Relaxed structures: F-43m BeTe(110) on Pm-3m SrZrO3(100)

3 cells of BeTe(110) on 4 of SrZrO3(100), with [001] along [011]; the film is strained by +3.7% and −2.2% in the plane and −0.7% along its normal. The learned potential PET-MAD placed the film on the substrate, for up to three pairs of terminations. DFT then relaxed up to 6 Å on each side of the interface, with the rest of the substrate held and the rest of the film rigid, and the same atoms of each slab alone.

The interface (30 Be, 60 O, 20 Sr, 30 Te and 20 Zr atoms), relaxed in r2SCAN+rVV10:
160
Lattice="4.1398 4.1398 0 -8.2797 8.2797 0 0 0 53.76" pbc="T T F"
O 0.002 2.064 7.386
O -2.065 4.136 7.385
O 2.075 4.136 7.385
O -4.138 6.204 7.386
Zr -2.072 6.205 7.372
O 0.002 6.204 7.386
Zr 2.068 6.205 7.372
O -6.204 8.276 7.385
O -2.064 8.276 7.385
Zr -6.212 10.345 7.372
O -4.138 10.344 7.386
Zr -2.072 10.345 7.372
Sr -0.008 4.134 9.206
Sr 4.132 4.134 9.206
Sr -4.148 8.274 9.206
Sr -0.008 8.274 9.206
O -2.065 2.068 9.326
O -6.205 6.208 9.326
O -2.065 6.208 9.326
O -6.205 10.348 9.326
Zr -2.069 2.069 11.417
O 0.004 2.07 11.412
Zr 2.07 2.069 11.417
O -2.056 4.139 11.414
O 2.084 4.139 11.414
Zr -6.209 6.209 11.417
O -4.136 6.21 11.412
Zr -2.069 6.209 11.417
O 0.004 6.21 11.412
O -6.196 8.279 11.414
O -2.056 8.279 11.414
O -4.136 10.35 11.412
Sr 0 0 13.463
O -2.07 2.07 13.463
O 2.07 2.07 13.463
Sr -4.14 4.14 13.463
Sr 0 4.14 13.463
O -6.21 6.21 13.463
O -2.07 6.21 13.463
Sr -4.14 8.28 13.463
Zr -2.07 2.07 15.533
O 0 2.07 15.533
Zr 2.07 2.07 15.533
O -2.07 4.14 15.533
O 2.07 4.14 15.533
Zr -6.21 6.21 15.533
O -4.14 6.21 15.533
Zr -2.07 6.21 15.533
O 0 6.21 15.533
O -6.21 8.28 15.533
O -2.07 8.28 15.533
O -4.14 10.35 15.533
Sr 0 0 17.603
O -2.07 2.07 17.603
O 2.07 2.07 17.603
Sr -4.14 4.14 17.603
Sr 0 4.14 17.603
O -6.21 6.21 17.603
O -2.07 6.21 17.603
Sr -4.14 8.28 17.603
Zr -2.07 2.07 19.673
O 0 2.07 19.673
Zr 2.07 2.07 19.673
O -2.07 4.14 19.673
O 2.07 4.14 19.673
Zr -6.21 6.21 19.673
O -4.14 6.21 19.673
Zr -2.07 6.21 19.673
O 0 6.21 19.673
O -6.21 8.28 19.673
O -2.07 8.28 19.673
O -4.14 10.35 19.673
O -1.877 2.194 21.744
Sr -4.02 4.146 21.671
Sr -0.071 4.08 21.651
O -2.225 5.989 21.686
O -6.223 6.495 21.731
Sr -4.14 8.225 21.686
Sr -8.21 8.297 21.695
O 1.88 1.957 21.818
O -1.673 8.291 23.393
O 0.002 5.803 23.487
O 2.543 4.107 23.69
Zr -2.072 6.282 23.726
O -4.16 9.908 23.668
Zr 2.085 2.092 23.848
Zr -6.229 6.238 23.835
Zr 2.022 6.212 23.845
O -4.14 6.629 23.793
O -2.419 4.144 23.949
O 0.026 2.421 24.163
O -6.589 8.308 24.157
Sr -3.99 8.331 25.621
Sr -0.239 4.443 25.657
O -1.794 6.495 25.706
Sr -0.156 8.291 25.68
O -2.072 9.798 25.731
Sr 3.889 4.379 25.787
O 1.714 5.872 25.784
O -5.749 10.537 26.131
Be -6.076 10.239 27.539
Te 0.003 2.564 28.458
Te -5.547 8.017 28.468
Te -2.731 5.326 28.56
Be -0.512 4.759 29.133
Be -3.322 7.555 29.096
Te -4.783 11.57 30.355
Be -0.886 1.516 30.524
Te 0.815 6.078 30.55
Be -6.562 7.178 30.541
Te -2 8.875 30.539
Be -3.739 4.332 30.562
Be -5.747 10.611 32.411
Te 0.092 2.621 32.485
Be -0.268 5.025 32.518
Te -2.69 5.387 32.508
Be -3.05 7.808 32.515
Te -5.454 8.168 32.489
Be -0.955 1.601 34.463
Be -3.715 4.361 34.463
Te 0.764 6.08 34.463
Be -6.475 7.121 34.463
Te -1.996 8.84 34.463
Te -4.756 11.6 34.463
Te 0.074 2.63 36.444
Be -0.265 5.051 36.445
Te -2.686 5.39 36.444
Be -3.025 7.811 36.445
Te -5.446 8.15 36.444
Be -5.785 10.571 36.445
Be -0.955 1.601 38.427
Be -3.715 4.361 38.427
Te 0.764 6.08 38.426
Be -6.475 7.121 38.427
Te -1.996 8.84 38.426
Te -4.756 11.6 38.426
Te 0.074 2.63 40.408
Be -0.265 5.051 40.408
Te -2.686 5.39 40.408
Be -3.025 7.811 40.408
Te -5.446 8.15 40.408
Be -5.785 10.571 40.408
Be -0.963 1.597 42.366
Be -3.723 4.357 42.366
Te 0.756 6.075 42.383
Be -6.483 7.117 42.366
Te -2.004 8.835 42.383
Te -4.764 11.595 42.383
Te 0.076 2.638 44.344
Te -2.684 5.398 44.344
Te -5.444 8.158 44.344
Be -0.263 5.06 44.407
Be -3.023 7.82 44.407
Be -5.783 10.58 44.407
Be -1.249 1.31 45.816
Be -4.009 4.07 45.816
Be -6.769 6.83 45.816
Te 0.695 6.014 46.451
Te -2.065 8.774 46.451
Te -4.825 11.534 46.451

The strained slab of F-43m BeTe(110) alone (30 Be and 30 Te atoms), relaxed in r2SCAN+rVV10:
60
Lattice="4.1398 4.1398 0 -8.2797 8.2797 0 0 0 32" pbc="T T F"
Te -0.01 2.561 6.983
Te -2.77 5.32 6.986
Te -5.529 8.082 6.985
Be -0.573 4.755 7.623
Be -3.333 7.517 7.622
Be -6.093 10.278 7.622
Be -0.97 1.607 9.027
Be -3.729 4.365 9.028
Be -6.49 7.127 9.028
Te 0.75 6.084 9.094
Te -2.009 8.846 9.094
Te -4.77 11.605 9.094
Te 0.049 2.62 11.052
Be -0.289 5.044 11.07
Te -2.711 5.38 11.053
Be -3.048 7.803 11.07
Te -5.47 8.14 11.053
Be -5.809 10.563 11.07
Be -0.971 1.597 13.029
Be -3.731 4.357 13.029
Te 0.747 6.076 13.029
Be -6.491 7.117 13.029
Te -2.013 8.836 13.029
Te -4.772 11.596 13.029
Te 0.057 2.626 15.01
Be -0.281 5.047 15.011
Te -2.703 5.386 15.01
Be -3.041 7.807 15.011
Te -5.463 8.146 15.01
Be -5.801 10.566 15.011
Be -0.971 1.597 16.993
Be -3.731 4.357 16.993
Te 0.747 6.076 16.992
Be -6.491 7.117 16.993
Te -2.013 8.836 16.992
Te -4.772 11.596 16.992
Te 0.057 2.626 18.974
Be -0.281 5.047 18.974
Te -2.703 5.386 18.974
Be -3.041 7.807 18.974
Te -5.463 8.146 18.974
Be -5.801 10.566 18.974
Be -0.979 1.593 20.932
Be -3.739 4.353 20.932
Te 0.74 6.07 20.949
Be -6.499 7.113 20.932
Te -2.02 8.83 20.949
Te -4.78 11.59 20.949
Te 0.06 2.634 22.91
Te -2.7 5.394 22.91
Te -5.46 8.153 22.91
Be -0.28 5.056 22.973
Be -3.039 7.816 22.973
Be -5.799 10.575 22.973
Be -1.266 1.306 24.382
Be -4.026 4.066 24.382
Be -6.785 6.826 24.382
Te 0.678 6.009 25.017
Te -2.082 8.769 25.017
Te -4.842 11.529 25.017

The interface (30 Be, 60 O, 20 Sr, 30 Te and 20 Zr atoms), relaxed in r2SCAN+rVV10:
160
Lattice="4.1398 4.1398 0 -8.2797 8.2797 0 0 0 53.76" pbc="T T F"
O 2.052 2.053 7.143
O -2.088 6.193 7.143
O 2.052 6.193 7.143
O -2.088 10.333 7.143
Sr 0.012 0.011 7.453
Sr -4.128 4.151 7.453
Sr 0.012 4.151 7.453
Sr -4.128 8.29 7.453
O -0.002 2.063 9.225
Zr 2.069 2.069 9.168
O -2.073 4.137 9.224
O 2.067 4.137 9.224
O -4.142 6.203 9.225
Zr -2.071 6.209 9.168
O -0.002 6.203 9.225
Zr 2.069 6.209 9.168
O -6.213 8.277 9.224
O -2.073 8.277 9.224
O -4.142 10.342 9.225
Zr -2.071 10.349 9.168
O 2.069 2.069 11.3
O -2.07 6.209 11.3
O 2.069 6.209 11.3
O -2.07 10.348 11.3
Sr 0 4.137 11.36
Sr -4.14 8.277 11.36
Sr 0 8.277 11.36
Sr -4.14 12.417 11.36
Zr -2.07 2.07 13.355
O 0 2.07 13.355
Zr 2.07 2.07 13.355
O -2.07 4.14 13.355
O 2.07 4.14 13.355
Zr -6.21 6.21 13.355
O -4.14 6.21 13.355
Zr -2.07 6.21 13.355
O 0 6.21 13.355
O -6.21 8.28 13.355
O -2.07 8.28 13.355
O -4.14 10.35 13.355
Sr 0 0 15.425
O -2.07 2.07 15.425
O 2.07 2.07 15.425
Sr -4.14 4.14 15.425
Sr 0 4.14 15.425
O -6.21 6.21 15.425
O -2.07 6.21 15.425
Sr -4.14 8.28 15.425
Zr -2.07 2.07 17.495
O 0 2.07 17.495
Zr 2.07 2.07 17.495
O -2.07 4.14 17.495
O 2.07 4.14 17.495
Zr -6.21 6.21 17.495
O -4.14 6.21 17.495
Zr -2.07 6.21 17.495
O 0 6.21 17.495
O -6.21 8.28 17.495
O -2.07 8.28 17.495
O -4.14 10.35 17.495
Sr 0 0 19.565
O -2.07 2.07 19.565
O 2.07 2.07 19.565
Sr -4.14 4.14 19.565
Sr 0 4.14 19.565
O -6.21 6.21 19.565
O -2.07 6.21 19.565
Sr -4.14 8.28 19.565
O -0.01 5.755 21.464
O -1.623 8.278 21.521
O -4.138 9.885 21.46
O 2.497 4.131 21.56
Zr -2.049 6.226 21.611
Zr 2.039 6.193 21.609
Zr -6.187 10.347 21.612
Zr -2.108 10.317 21.621
O -2.458 4.14 21.701
O -6.611 8.26 21.703
O 0.001 2.431 21.762
O -4.144 6.576 21.777
Sr 4.11 4.142 23.743
Sr -4.167 4.187 23.739
Sr -0.051 4.181 23.743
O 1.683 6.059 23.654
O -1.773 6.428 23.69
O -2.383 10.104 23.721
O -5.8 10.425 23.663
Sr -4.196 8.267 23.782
O -0.022 2.076 25.221
O -2.083 4.127 25.312
O -4.169 6.183 25.392
O -6.278 8.255 25.383
Zr 2.066 2.071 25.588
O 2.062 4.128 25.64
Zr -2.056 6.215 25.639
Zr 2.019 6.201 25.58
Zr -2.141 10.32 25.689
O -2.115 8.25 25.924
O -0.006 6.15 26.011
O -4.198 10.308 26.103
Te 0.435 2.129 28.556
Te -2.349 4.87 28.613
Te -5.117 7.581 28.558
Be -0.069 4.403 28.996
Be -5.561 9.857 28.99
Be -2.866 7.13 29.064
Be -0.533 1.115 30.583
Be -3.339 3.892 30.619
Te 1.191 5.628 30.606
Be -6.067 6.655 30.599
Te -1.602 8.379 30.637
Te -4.345 11.119 30.607
Te 0.464 2.14 32.591
Be 0.13 4.564 32.595
Te -2.296 4.903 32.604
Be -2.643 7.323 32.613
Te -5.06 7.665 32.604
Be -5.394 10.086 32.601
Be -0.564 1.117 34.575
Be -3.324 3.877 34.575
Te 1.154 5.596 34.575
Be -6.084 6.637 34.575
Te -1.605 8.356 34.575
Te -4.365 11.116 34.575
Te 0.464 2.146 36.556
Be 0.126 4.567 36.557
Te -2.296 4.906 36.556
Be -2.634 7.327 36.557
Te -5.055 7.666 36.556
Be -5.394 10.086 36.557
Be -0.564 1.117 38.539
Be -3.324 3.877 38.539
Te 1.154 5.596 38.538
Be -6.084 6.637 38.539
Te -1.605 8.356 38.538
Te -4.365 11.116 38.538
Te 0.464 2.146 40.52
Be 0.126 4.567 40.521
Te -2.296 4.906 40.52
Be -2.634 7.327 40.521
Te -5.055 7.666 40.52
Be -5.394 10.086 40.521
Be -0.572 1.113 42.479
Be -3.332 3.873 42.479
Te 1.147 5.59 42.495
Be -6.092 6.633 42.479
Te -1.613 8.35 42.495
Te -4.373 11.11 42.495
Te 0.467 2.154 44.456
Be 0.128 4.576 44.52
Te -2.293 4.914 44.456
Be -2.632 7.335 44.52
Te -5.053 7.673 44.456
Be -5.392 10.095 44.52
Be 3.281 4.966 45.928
Be 0.521 7.726 45.928
Be -2.238 10.486 45.928
Te 1.085 5.529 46.563
Te -1.675 8.289 46.563
Te -4.435 11.049 46.563
